Relaxed structures from a DFT study of InMe3 adsorbed on hydroxylated monoclinic HfO2(-111), with 2.3 terminal OH and 2.3 bridging OH per nm²

They can include metastable forms and reference structures, such as a clean host or a free molecule. Learned potentials proposed many of the starting structures, and made any amorphous part.

A slab (C3H21Hf36InO78), relaxed in r2SCAN+rVV10 with the first 45 atoms held:
139
Lattice="11.8704 0 0 -4.9449 11.0328 0 0 0 32" pbc="T T F"
H 5.751 0.775 5.004
H 0.148 4.439 5
H 6.411 8.122 5.001
O 6.536 0.742 5.556
O 0.933 4.409 5.553
O 7.196 8.091 5.554
H 7.313 2.317 5.789
H 1.708 5.995 5.787
H -3.897 9.674 5.787
O 7.827 3.063 6.194
O 2.221 6.74 6.193
O -3.384 10.418 6.194
O 10.59 0.437 6.717
O 4.985 4.115 6.717
O -0.62 7.793 6.717
O 4.18 0.523 6.891
O -1.425 4.201 6.891
O 4.84 7.878 6.891
O 1.743 1.992 7.309
Hf 9.5 2.307 7.263
O 8.008 5.67 7.308
Hf 3.895 5.984 7.263
O 2.403 9.348 7.307
Hf -1.71 9.662 7.263
Hf 6.26 0.164 7.485
O 8.253 0.694 7.528
Hf 3.756 2.563 7.468
Hf 0.655 3.841 7.484
O 2.648 4.372 7.528
Hf -1.849 6.241 7.467
Hf 6.92 7.519 7.484
O -2.957 8.05 7.527
Hf 4.416 9.918 7.467
Hf 0.508 0.409 7.787
Hf 6.774 4.087 7.787
Hf 1.168 7.764 7.787
O 5.817 2.115 8.188
O 0.213 5.793 8.187
O 6.478 9.47 8.187
O -0.555 2.245 8.378
O 5.71 5.923 8.378
O 0.104 9.6 8.378
O 8.502 3.201 8.729
O 2.897 6.879 8.728
O -2.708 10.556 8.728
O 3.702 2.772 9.43
O -1.904 6.454 9.433
O 4.366 10.126 9.439
O 6.619 0.144 9.791
O 1.011 3.828 9.78
O 7.273 7.515 9.797
O 0.203 0.291 9.943
O 6.471 3.986 9.945
O 0.862 7.655 9.938
Hf 5.497 1.979 10.291
Hf -0.113 5.655 10.291
Hf 6.148 9.333 10.301
Hf -0.265 2.277 10.541
Hf 0.389 9.633 10.54
O 4.221 0.414 10.595
O -1.381 4.09 10.595
Hf 5.995 5.97 10.594
O 4.88 7.767 10.603
O 9.634 1.672 10.694
Hf 8.511 3.497 10.744
O 4.028 5.36 10.702
O -1.593 9.038 10.681
Hf -2.698 10.851 10.746
Hf 2.912 7.17 10.757
Hf 8.367 0.113 10.994
Hf 2.757 3.796 10.975
Hf -2.852 7.472 10.988
O 1.775 1.791 11.338
O 8.046 5.481 11.339
O 2.426 9.143 11.353
O 7.239 1.958 11.492
O 1.633 5.63 11.499
O -3.986 9.304 11.541
O 4.549 2.997 11.834
O -1.062 6.677 11.843
O 5.207 10.293 11.891
O -0.263 2.571 12.558
O 6.032 6.298 12.627
O 0.374 9.907 12.566
O 8.806 3.539 12.902
O 3.205 7.191 12.948
O -2.38 10.887 12.911
O 8.019 0.01 13.068
O 2.418 3.647 13.063
O -3.178 7.349 13.105
Hf 1.477 1.694 13.492
Hf 7.747 5.36 13.48
Hf 2.115 9.037 13.486
O 5.605 1.387 13.735
O 0.006 5.067 13.723
Hf 7.595 1.938 13.79
Hf 4.494 3.207 13.794
Hf 1.998 5.591 13.79
Hf -1.096 6.877 13.804
Hf -3.569 9.312 13.779
O 0.24 0.114 13.874
Hf 5.148 10.608 13.853
Hf -1.252 3.482 14.021
O 6.515 3.768 13.997
O 0.906 7.443 14.005
Hf -0.585 10.84 14.04
O 6.309 8.764 14.131
Hf 4.947 7.173 14.191
O 9.666 1.594 14.372
O 4.071 5.189 14.353
O -1.529 8.906 14.378
O 3.887 9.075 14.476
O 3.267 1.664 14.569
O -2.321 5.328 14.566
O 0.412 2.7 15.09
O 6.781 6.3 15.113
O 1.079 10.072 15.101
H 0.933 3.445 15.495
H 1.602 10.82 15.492
O 7.325 1.355 15.725
O 1.702 4.988 15.715
H 6.637 5.742 15.883
O -3.627 9.328 15.857
H 3.364 7.048 16.044
H 10.881 0.309 16.282
H 8.123 1.305 16.261
H 2.475 4.967 16.286
H -2.8 9.042 16.255
C 4.348 7.181 16.529
H 4.35 10.517 16.564
In 6.357 8.626 16.79
C 5.401 10.579 16.857
H 4.577 6.233 17.026
H 4.071 7.899 17.312
H 8.064 6.721 17.711
H 5.425 10.934 17.891
C 7.311 7.322 18.224
H 6.592 6.656 18.703
H 7.809 7.905 19

A slab (C3H21Hf36InO78), relaxed in r2SCAN+rVV10 with the first 45 atoms held:
139
Lattice="11.8704 0 0 -4.9449 11.0328 0 0 0 32" pbc="T T F"
H 5.751 0.775 5.004
H 0.148 4.439 5
H 6.411 8.122 5.001
O 6.536 0.742 5.556
O 0.933 4.409 5.553
O 7.196 8.091 5.554
H 7.313 2.317 5.789
H 1.708 5.995 5.787
H -3.897 9.674 5.787
O 7.827 3.063 6.194
O 2.221 6.74 6.193
O -3.384 10.418 6.194
O 10.59 0.437 6.717
O 4.985 4.115 6.717
O -0.62 7.793 6.717
O 4.18 0.523 6.891
O -1.425 4.201 6.891
O 4.84 7.878 6.891
O 1.743 1.992 7.309
Hf 9.5 2.307 7.263
O 8.008 5.67 7.308
Hf 3.895 5.984 7.263
O 2.403 9.348 7.307
Hf -1.71 9.662 7.263
Hf 6.26 0.164 7.485
O 8.253 0.694 7.528
Hf 3.756 2.563 7.468
Hf 0.655 3.841 7.484
O 2.648 4.372 7.528
Hf -1.849 6.241 7.467
Hf 6.92 7.519 7.484
O -2.957 8.05 7.527
Hf 4.416 9.918 7.467
Hf 0.508 0.409 7.787
Hf 6.774 4.087 7.787
Hf 1.168 7.764 7.787
O 5.817 2.115 8.188
O 0.213 5.793 8.187
O 6.478 9.47 8.187
O -0.555 2.245 8.378
O 5.71 5.923 8.378
O 0.104 9.6 8.378
O 8.502 3.201 8.729
O 2.897 6.879 8.728
O -2.708 10.556 8.728
O 3.701 2.768 9.434
O -1.903 6.446 9.438
O 4.358 10.121 9.431
O 6.615 0.148 9.784
O 1.006 3.841 9.796
O 7.276 7.498 9.791
O 0.202 0.303 9.942
O 6.469 3.976 9.938
O 0.866 7.649 9.942
Hf 5.495 1.976 10.294
Hf -0.12 5.659 10.303
Hf 6.154 9.333 10.292
Hf 5.996 5.953 10.544
Hf 0.394 9.631 10.543
O 4.227 0.413 10.609
Hf -0.274 2.288 10.579
O -1.385 4.092 10.609
O 4.884 7.766 10.608
O 9.628 1.68 10.688
O 4.011 5.359 10.671
Hf 2.909 7.176 10.748
O -1.58 9.031 10.679
Hf -2.699 10.85 10.742
Hf 8.517 3.491 10.759
Hf 8.361 0.116 10.981
Hf 2.756 3.794 10.979
Hf -2.844 7.472 10.993
O 1.771 1.802 11.33
O 2.434 9.146 11.347
O 8.031 5.465 11.359
O 7.24 1.952 11.503
O 1.622 5.63 11.54
O -3.971 9.308 11.492
O 4.551 3.006 11.843
O 5.203 10.351 11.836
O -1.052 6.661 11.877
O -0.273 2.578 12.613
O 5.962 6.197 12.576
O 0.394 9.9 12.568
O 3.207 7.201 12.911
O -2.399 10.886 12.896
O 8.822 3.514 12.954
O 2.433 3.664 13.08
O -3.195 7.349 13.074
O 3.078 11.004 13.076
Hf 1.474 1.667 13.467
Hf 7.728 5.354 13.497
Hf 2.135 9.04 13.503
O 5.607 1.395 13.728
O 6.254 8.733 13.731
Hf 7.606 1.919 13.799
Hf 4.503 3.204 13.804
Hf 1.994 5.61 13.764
Hf -1.123 6.911 13.849
Hf -3.62 9.288 13.787
Hf 5.153 10.559 13.799
O 0.002 5.075 13.901
O 0.241 0.082 13.954
O 6.506 3.77 14.008
Hf 5.008 7.149 14.041
O 0.918 7.45 13.986
Hf -0.597 10.834 14.02
Hf -1.269 3.475 14.175
O 9.678 1.521 14.378
O 4.017 5.25 14.438
O -1.55 8.95 14.358
O -2.373 5.378 14.515
O 3.276 1.661 14.554
O 3.92 9.01 14.575
O 0.522 2.612 15.074
O 6.679 6.39 15.101
O 1.072 10.065 15.096
H 1.084 3.282 15.501
H 7.197 7.14 15.494
H 1.589 10.809 15.502
O 7.314 1.347 15.729
O -3.902 8.72 15.72
O 1.721 5.04 15.803
H 9.28 3.513 16.118
H 8.095 1.323 16.288
H 2.544 5.004 16.303
H -0.25 7.748 16.27
H -3.117 8.699 16.276
H -1.897 7.03 16.447
C 10.161 3.51 16.78
H 10.498 2.484 16.933
C -0.886 7.083 16.86
In -0.098 5.081 17.157
H 9.672 3.824 17.713
H -0.976 7.556 17.841
H 1.425 3.344 18.619
C 1.001 4.32 18.862
H 1.812 4.993 19.143
H 0.347 4.198 19.726

A slab (C3H21Hf36InO78), relaxed in r2SCAN+rVV10 with the first 45 atoms held:
139
Lattice="11.8704 0 0 -4.9449 11.0328 0 0 0 32" pbc="T T F"
H 5.751 0.775 5.004
H 0.148 4.439 5
H 6.411 8.122 5.001
O 6.536 0.742 5.556
O 0.933 4.409 5.553
O 7.196 8.091 5.554
H 7.313 2.317 5.789
H 1.708 5.995 5.787
H -3.897 9.674 5.787
O 7.827 3.063 6.194
O 2.221 6.74 6.193
O -3.384 10.418 6.194
O 10.59 0.437 6.717
O 4.985 4.115 6.717
O -0.62 7.793 6.717
O 4.18 0.523 6.891
O -1.425 4.201 6.891
O 4.84 7.878 6.891
O 1.743 1.992 7.309
Hf 9.5 2.307 7.263
O 8.008 5.67 7.308
Hf 3.895 5.984 7.263
O 2.403 9.348 7.307
Hf -1.71 9.662 7.263
Hf 6.26 0.164 7.485
O 8.253 0.694 7.528
Hf 3.756 2.563 7.468
Hf 0.655 3.841 7.484
O 2.648 4.372 7.528
Hf -1.849 6.241 7.467
Hf 6.92 7.519 7.484
O -2.957 8.05 7.527
Hf 4.416 9.918 7.467
Hf 0.508 0.409 7.787
Hf 6.774 4.087 7.787
Hf 1.168 7.764 7.787
O 5.817 2.115 8.188
O 0.213 5.793 8.187
O 6.478 9.47 8.187
O -0.555 2.245 8.378
O 5.71 5.923 8.378
O 0.104 9.6 8.378
O 8.502 3.201 8.729
O 2.897 6.879 8.728
O -2.708 10.556 8.728
O 3.705 2.768 9.434
O -1.907 6.44 9.43
O 4.358 10.126 9.437
O 6.621 0.154 9.795
O 1.005 3.824 9.793
O 7.272 7.504 9.783
O 0.2 0.303 9.946
O 6.473 3.973 9.941
O 0.865 7.654 9.936
Hf 5.492 1.977 10.291
Hf -0.112 5.652 10.292
Hf 6.15 9.335 10.299
Hf 5.998 5.955 10.541
Hf 0.392 9.634 10.541
O 4.227 0.414 10.604
Hf -0.275 2.283 10.597
O -1.383 4.09 10.61
O 4.883 7.765 10.609
O 9.618 1.678 10.698
O 4.023 5.351 10.676
Hf 2.907 7.162 10.749
O -1.581 9.04 10.674
Hf -2.702 10.854 10.746
Hf 8.524 3.502 10.754
Hf 8.37 0.103 10.996
Hf 2.751 3.795 10.981
Hf -2.848 7.48 10.972
O 1.775 1.8 11.341
O 8.035 5.473 11.348
O 2.431 9.139 11.352
O 7.237 1.956 11.532
O 1.625 5.625 11.502
O -3.975 9.312 11.492
O 4.554 2.983 11.85
O -1.051 6.683 11.836
O 5.197 10.336 11.864
O -0.287 2.543 12.626
O 5.983 6.222 12.569
O 0.394 9.914 12.573
O 8.829 3.547 12.949
O 3.197 7.179 12.914
O -2.389 10.873 12.905
O 2.436 3.667 13.075
O -3.182 7.362 13.054
O 3.07 10.998 13.103
Hf 1.461 1.68 13.483
Hf 7.735 5.374 13.497
Hf 2.136 9.013 13.491
Hf 7.618 1.952 13.728
O 5.627 1.401 13.837
Hf 4.493 3.214 13.804
O -0.017 5.072 13.796
Hf 1.979 5.592 13.816
Hf -1.113 6.907 13.793
O 6.259 8.735 13.767
Hf -3.617 9.282 13.796
Hf 5.156 10.543 13.843
O 0.249 0.08 13.954
O 6.511 3.777 13.987
Hf 5.004 7.132 14.04
O 0.904 7.449 13.99
Hf -0.604 10.826 14.027
Hf -1.272 3.502 14.213
O 9.638 1.537 14.36
O 4.066 5.236 14.416
O -1.533 8.937 14.404
O -2.366 5.419 14.53
O 3.276 1.657 14.556
O 3.904 8.978 14.563
O 0.525 2.656 15.079
O 6.683 6.384 15.101
O 1.08 10.033 15.114
H 1.025 3.368 15.541
H 7.202 7.133 15.497
H 1.634 10.711 15.534
O -3.874 8.677 15.721
O 7.494 1.589 15.805
O 1.732 5.034 15.756
H 11.325 0.051 16.205
H -0.751 4.491 16.208
H 6.723 1.9 16.288
H 2.533 5.028 16.286
H -3.076 8.627 16.253
H 4.822 10.187 16.415
C -1.499 3.848 16.701
C 5.493 10.952 16.828
In 9.356 1.78 17.037
H 9.588 4.528 17.038
H -0.914 3.547 17.583
H 5.834 10.545 17.781
H 7.598 3.298 18.508
C 8.206 2.429 18.769
H 7.548 1.635 19.126
H 8.863 2.717 19.591

A slab (C3H21Hf36InO78), relaxed in r2SCAN+rVV10 with the first 45 atoms held:
139
Lattice="11.8704 0 0 -4.9449 11.0328 0 0 0 32" pbc="T T F"
H 5.751 0.775 5.004
H 0.148 4.439 5
H 6.411 8.122 5.001
O 6.536 0.742 5.556
O 0.933 4.409 5.553
O 7.196 8.091 5.554
H 7.313 2.317 5.789
H 1.708 5.995 5.787
H -3.897 9.674 5.787
O 7.827 3.063 6.194
O 2.221 6.74 6.193
O -3.384 10.418 6.194
O 10.59 0.437 6.717
O 4.985 4.115 6.717
O -0.62 7.793 6.717
O 4.18 0.523 6.891
O -1.425 4.201 6.891
O 4.84 7.878 6.891
O 1.743 1.992 7.309
Hf 9.5 2.307 7.263
O 8.008 5.67 7.308
Hf 3.895 5.984 7.263
O 2.403 9.348 7.307
Hf -1.71 9.662 7.263
Hf 6.26 0.164 7.485
O 8.253 0.694 7.528
Hf 3.756 2.563 7.468
Hf 0.655 3.841 7.484
O 2.648 4.372 7.528
Hf -1.849 6.241 7.467
Hf 6.92 7.519 7.484
O -2.957 8.05 7.527
Hf 4.416 9.918 7.467
Hf 0.508 0.409 7.787
Hf 6.774 4.087 7.787
Hf 1.168 7.764 7.787
O 5.817 2.115 8.188
O 0.213 5.793 8.187
O 6.478 9.47 8.187
O -0.555 2.245 8.378
O 5.71 5.923 8.378
O 0.104 9.6 8.378
O 8.502 3.201 8.729
O 2.897 6.879 8.728
O -2.708 10.556 8.728
O 3.697 2.766 9.432
O -1.903 6.446 9.433
O 4.362 10.123 9.438
O 6.616 0.142 9.791
O 1.01 3.826 9.784
O 7.271 7.518 9.795
O 0.205 0.293 9.942
O 6.467 3.981 9.942
O 0.864 7.654 9.938
Hf 5.494 1.978 10.293
Hf -0.11 5.654 10.293
Hf 6.145 9.336 10.303
Hf -0.266 2.276 10.543
Hf 0.39 9.63 10.544
O 4.224 0.411 10.608
O -1.378 4.091 10.609
Hf 5.991 5.965 10.579
O 4.88 7.77 10.61
O 9.63 1.676 10.679
Hf 8.511 3.495 10.742
O 4.023 5.358 10.687
O -1.594 9.037 10.672
Hf -2.696 10.853 10.748
Hf 2.912 7.169 10.759
Hf 8.367 0.116 10.992
Hf 2.756 3.794 10.981
Hf -2.849 7.471 10.979
O 1.774 1.791 11.347
O 8.037 5.479 11.33
O 2.426 9.142 11.358
O 7.239 1.953 11.492
O 1.635 5.63 11.503
O -3.984 9.308 11.54
O 4.543 2.996 11.837
O -1.054 6.683 11.842
O 5.213 10.338 11.877
O -0.266 2.544 12.568
O 5.992 6.255 12.613
O 0.356 9.874 12.576
O 8.811 3.531 12.896
O -2.398 10.879 12.911
O 3.217 7.192 12.954
O 2.418 3.649 13.076
O -3.172 7.341 13.08
O 3.071 11.026 13.074
Hf 1.475 1.685 13.503
Hf 7.74 5.345 13.467
Hf 2.123 9.032 13.496
O 5.594 1.378 13.731
O 0.001 5.072 13.728
Hf 7.59 1.932 13.787
Hf 4.493 3.204 13.799
Hf 2.001 5.597 13.799
Hf -1.102 6.882 13.804
Hf -3.612 9.288 13.763
Hf 5.142 10.588 13.848
O 6.267 8.752 13.901
O 0.258 0.095 13.986
Hf -1.257 3.479 14.02
O 6.506 3.76 13.954
O 0.901 7.448 14.008
Hf -0.598 10.827 14.041
Hf 4.996 7.153 14.176
O 9.66 1.594 14.358
O 4.072 5.198 14.377
O -1.588 8.928 14.438
O 3.893 9.057 14.515
O 3.26 1.655 14.576
O -2.329 5.339 14.554
O 0.412 2.71 15.096
O 6.787 6.289 15.074
O 1.074 10.068 15.101
H 0.929 3.454 15.502
H 7.35 6.959 15.502
H 1.591 10.817 15.495
O 7.309 1.364 15.72
O 1.709 5.024 15.729
O -3.884 8.718 15.803
H 3.67 7.184 16.114
H 10.96 0.391 16.271
H 8.093 1.344 16.276
H 2.49 5 16.288
H -3.061 8.682 16.302
H 4.368 10.706 16.451
C 4.552 7.187 16.776
H 4.887 6.162 16.937
C 5.38 10.759 16.863
In 6.166 8.757 17.155
H 4.062 7.509 17.705
H 10.237 0.199 17.844
H 7.68 7.002 18.603
C 7.258 7.977 18.855
H -3.801 8.644 19.146
H 6.6 7.847 19.716

A slab (H12Hf36O78), relaxed in r2SCAN+rVV10 with the first 45 atoms held:
126
Lattice="11.8704 0 0 -4.9449 11.0328 0 0 0 28" pbc="T T F"
H 5.751 0.775 5.004
H 0.148 4.439 5
H 6.411 8.122 5.001
O 6.536 0.742 5.556
O 0.933 4.409 5.553
O 7.196 8.091 5.554
H 7.313 2.317 5.789
H 1.708 5.995 5.787
H -3.897 9.674 5.787
O 7.827 3.063 6.194
O 2.221 6.74 6.193
O -3.384 10.418 6.194
O 10.59 0.437 6.717
O 4.985 4.115 6.717
O -0.62 7.793 6.717
O 4.18 0.523 6.891
O -1.425 4.201 6.891
O 4.84 7.878 6.891
O 1.743 1.992 7.309
Hf 9.5 2.307 7.263
O 8.008 5.67 7.308
Hf 3.895 5.984 7.263
O 2.403 9.348 7.307
Hf -1.71 9.662 7.263
Hf 6.26 0.164 7.485
O 8.253 0.694 7.528
Hf 3.756 2.563 7.468
Hf 0.655 3.841 7.484
O 2.648 4.372 7.528
Hf -1.849 6.241 7.467
Hf 6.92 7.519 7.484
O -2.957 8.05 7.527
Hf 4.416 9.918 7.467
Hf 0.508 0.409 7.787
Hf 6.774 4.087 7.787
Hf 1.168 7.764 7.787
O 5.817 2.115 8.188
O 0.213 5.793 8.187
O 6.478 9.47 8.187
O -0.555 2.245 8.378
O 5.71 5.923 8.378
O 0.104 9.6 8.378
O 8.502 3.201 8.729
O 2.897 6.879 8.728
O -2.708 10.556 8.728
O 3.703 2.774 9.434
O -1.905 6.462 9.437
O 4.362 10.13 9.432
O 6.617 0.145 9.788
O 1.011 3.831 9.784
O 7.279 7.5 9.787
O 0.203 0.301 9.943
O 6.476 3.981 9.94
O 0.864 7.656 9.939
Hf 5.493 1.975 10.295
Hf -0.118 5.659 10.294
Hf 6.157 9.328 10.292
Hf -0.262 2.281 10.545
Hf 6 5.959 10.543
O 4.224 0.414 10.607
O -1.386 4.092 10.59
O 4.883 7.764 10.593
Hf 0.391 9.634 10.552
O 9.635 1.673 10.705
Hf 8.515 3.491 10.749
O 4.027 5.361 10.689
O -1.582 9.038 10.691
Hf 2.906 7.173 10.751
Hf -2.702 10.848 10.754
Hf 8.361 0.11 10.988
Hf 2.757 3.802 10.983
Hf -2.854 7.484 11.007
O 1.779 1.799 11.351
O 8.043 5.474 11.357
O 2.428 9.144 11.36
O 7.238 1.951 11.504
O 1.63 5.633 11.504
O -3.974 9.304 11.496
O 4.56 3.008 11.846
O -1.068 6.673 11.855
O 5.182 10.29 11.856
O -0.253 2.608 12.56
O 6.022 6.277 12.575
O 0.393 9.918 12.582
O 8.806 3.533 12.918
O 3.221 7.195 12.921
O -2.379 10.886 12.924
O 2.447 3.675 13.081
O -3.192 7.346 13.131
O 3.088 11.019 13.087
Hf 1.481 1.697 13.499
Hf 7.767 5.365 13.491
Hf 2.134 9.04 13.513
O 0.204 0.142 13.79
O 5.605 1.396 13.754
Hf 7.6 1.928 13.804
Hf 4.504 3.21 13.806
O 0.01 5.073 13.77
Hf 1.997 5.607 13.817
Hf -1.101 6.885 13.817
Hf 5.16 10.57 13.809
O 6.305 8.753 13.91
Hf -3.586 9.344 13.855
Hf -1.245 3.472 14.039
O 6.522 3.78 14.025
Hf 5.009 7.161 14.036
O 0.922 7.449 13.997
Hf -0.594 10.825 14.057
O 9.674 1.57 14.395
O 4.08 5.256 14.437
O -1.498 8.878 14.365
O 3.277 1.68 14.565
O -2.335 5.324 14.579
O 3.917 9.014 14.567
O 0.424 2.699 15.096
O 6.645 6.304 15.135
O 1.09 10.069 15.11
H 0.941 3.439 15.509
H 1.606 10.817 15.509
O 7.323 1.355 15.739
O 1.716 5.004 15.741
H 6.41 5.594 15.743
O -3.608 9.745 15.795
H 8.119 1.301 16.275
H 2.505 4.96 16.287
H -2.952 9.355 16.376

The free adsorbate (C3H9In), relaxed in r2SCAN+rVV10:
13
C3H9In
In 0.012 -0.005 0.004
C -0.112 2.128 -0.368
H -0.585 2.614 0.489
H -0.72 2.341 -1.247
H 0.875 2.569 -0.499
C 1.804 -0.868 0.869
H 2.384 -0.125 1.416
H 2.432 -1.265 0.068
H 1.558 -1.694 1.536
C -1.68 -1.266 -0.498
H -2.554 -0.96 0.08
H -1.932 -1.151 -1.554
H -1.48 -2.318 -0.296
